Relaxed surfaces of Te2Zn2Se3La6O6 (Imm2)

Miller indices refer to the conventional cell with roughly a = 4.1 Å, b = 4.1 Å, c = 50.0 Å. A slab's termination, or an adsorbate's site, needn't be the most stable one. Unless it was free, the lattice is the bulk crystal's, which may come from another functional.

A (001) slab (12 La, 12 O, 6 Se, 4 Te and 4 Zn atoms), relaxed in r2SCAN with the first 24 atoms held:
38
Lattice="5.772 0 0 0.0002 5.772 0 0 0 40.7101" pbc="T T F"
La 0 0 12.356
La 2.886 2.886 12.356
Se 2.886 0 14.305
Se 0 2.886 14.305
La 0 0 16.255
La 2.886 2.886 16.255
O 1.443 1.443 17.485
O 4.329 1.443 17.459
O 1.443 4.329 17.459
O 4.329 4.329 17.485
La 2.886 0 18.694
La 0 2.886 18.694
Se 0 0 20.446
Se 2.886 2.886 20.446
Zn 1.443 1.443 21.915
Zn 4.329 4.329 21.915
Te 2.886 0 23.521
Te 0 2.886 23.521
Zn 4.329 1.443 25.126
Zn 1.443 4.329 25.126
Se 0 0 26.596
Se 2.886 2.886 26.596
La 2.886 0 28.347
La 0 2.886 28.347
Te 0 0 8.103
La 2.886 0 9.922
La 0 2.886 9.922
O 1.466 1.466 11.139
O 4.306 1.465 11.139
O 1.466 4.307 11.139
O 4.307 4.307 11.139
O 1.472 1.415 29.588
O 4.311 1.425 29.554
O 1.461 4.347 29.554
O 4.3 4.357 29.588
La 0 0 30.788
La 2.886 2.886 30.788
Te 0 2.886 32.607

A (001) slab (6 La, 6 O, 3 Se, 2 Te and 2 Zn atoms), relaxed in r2SCAN with the first 13 atoms held:
19
Lattice="4.0814 0 0 0 4.0815 0 0 0 39.1045" pbc="T T F"
O 2.041 0 12.278
O 0 2.041 12.251
La 2.041 2.041 13.483
Te 0 0 15.584
La 2.041 2.041 17.684
O 2.041 0 18.902
O 0 2.041 18.902
La 0 0 20.12
Se 2.041 2.041 22.069
La 0 0 24.019
O 2.041 0 25.223
O 0 2.041 25.249
La 2.041 2.041 26.458
Zn 0 2.041 7.778
Se 2.041 2.041 9.247
La 0 0 11.056
Se 0 0 28.172
Zn 0 2.041 29.669
Te 2.041 2.041 31.323
